Relaxed crystal structures

Pt2Te3 (R-3m), relaxed in optB86b-vdW:
{"group": "R-3m", "cell": {"a": 3.983, "c": 56.704}, "sites": [["Pt", "6c", 0, 0, 0.3854], ["Pt", "6c", 0, 0, 0.1538], ["Te", "6c", 0, 0, 0.3061], ["Te", "6c", 0, 0, 0.0772], ["Te", "6c", 0, 0, 0.4648]]}

Pt2Te3 (Pmmn), relaxed in optB86b-vdW:
{"group": "Pmmn", "origin": 2, "cell": {"a": 6.067, "b": 6.726, "c": 6.968}, "sites": [["Pt", "4c", 0, 0, 0], ["Te", "2a", 0.25, 0.25, 0.2068], ["Te", "4f", -0.0053, 0.75, 0.2903]]}

Pt2Te3 (P-3m1), relaxed in optB86b-vdW:
{"group": "P-3m1", "cell": {"a": 8.096, "c": 5.006}, "sites": [["Pt", "1a", 0, 0, 0], ["Pt", "3e", 0.5, 0, 0], ["Te", "6i", 0.8288, 0.1712, 0.2461]]}

Pt2Te3 (P21/m), relaxed in optB86b-vdW:
{"group": "P2_1/m", "cell": {"a": 11.442, "b": 4.048, "c": 5.192, "beta": 98.74}, "sites": [["Pt", "2e", 0.1559, 0.25, 0.05], ["Pt", "2e", 0.4629, 0.75, 0.1451], ["Te", "2e", 0.0551, 0.75, 0.2812], ["Te", "2e", 0.258, 0.75, 0.8212], ["Te", "2e", 0.3741, 0.25, 0.3862]]}

Pt2Te3 (P21/m), relaxed in r2SCAN+D4:
{"group": "P2_1/m", "cell": {"a": 11.407, "b": 4.031, "c": 5.2, "beta": 99.26}, "sites": [["Pt", "2e", 0.1559, 0.25, 0.0508], ["Pt", "2e", 0.4621, 0.75, 0.1455], ["Te", "2e", 0.056, 0.75, 0.2781], ["Te", "2e", 0.2573, 0.75, 0.825], ["Te", "2e", 0.3754, 0.25, 0.3837]]}

Pt2Te3 (R-3c), relaxed in optB86b-vdW:
{"group": "R-3c", "cell": {"a": 6.963, "c": 17.906}, "sites": [["Pt", "12c", 0, 0, 0.351], ["Te", "18e", 0.2995, 0, 0.25]]}

Pt2Te3 (R-3c), no spin, relaxed in optB86b-vdW:
{"group": "R-3c", "cell": {"a": 6.949, "c": 18.007}, "sites": [["Pt", "12c", 0, 0, 0.1493], ["Te", "18e", 0.2996, 0, 0.25]]}

Pt2Te3 (P21/m), relaxed in optB86b-vdW:
{"group": "P2_1/m", "cell": {"a": 6.845, "b": 4.159, "c": 8.948, "beta": 101.98}, "sites": [["Pt", "2e", 0.2749, 0.25, 0.0171], ["Pt", "2e", 0.1471, 0.25, 0.6668], ["Te", "2e", 0.5389, 0.25, 0.821], ["Te", "2e", 0.948, 0.25, 0.15], ["Te", "2e", 0.7681, 0.25, 0.5072]]}

Pt2Te3 (Immm), no spin, relaxed in optB86b-vdW:
{"group": "Immm", "cell": {"a": 10.983, "b": 3.977, "c": 11.434}, "sites": [["Pt", "8m", 0.1803, 0, 0.1208], ["Te", "4j", 0.5, 0, 0.3744], ["Te", "8m", 0.1594, 0, 0.3613]]}

Pt2Te3 (R-3m), no spin, relaxed in optB86b-vdW:
{"group": "R-3m", "cell": {"a": 4.013, "c": 53.262}, "sites": [["Pt", "6c", 0, 0, 0.2784], ["Pt", "6c", 0, 0, 0.1803], ["Te", "6c", 0, 0, 0.3619], ["Te", "6c", 0, 0, 0.0812], ["Te", "6c", 0, 0, 0.4632]]}

Pt2Te3 (R-3m), no spin, relaxed in optB86b-vdW:
{"group": "R-3m", "cell": {"a": 4.003, "c": 25.614}, "sites": [["Pt", "6c", 0, 0, 0.4], ["Te", "3a", 0, 0, 0], ["Te", "6c", 0, 0, 0.2158]]}

Pt2Te3 (R-3), relaxed in optB86b-vdW:
{"group": "R-3", "cell": {"a": 7.131, "c": 16.737}, "sites": [["Pt", "3a", 0, 0, 0], ["Pt", "3b", 0, 0, 0.5], ["Pt", "6c", 0, 0, 0.1694], ["Te", "18f", 0.3402, -0.0011, 0.0841]]}
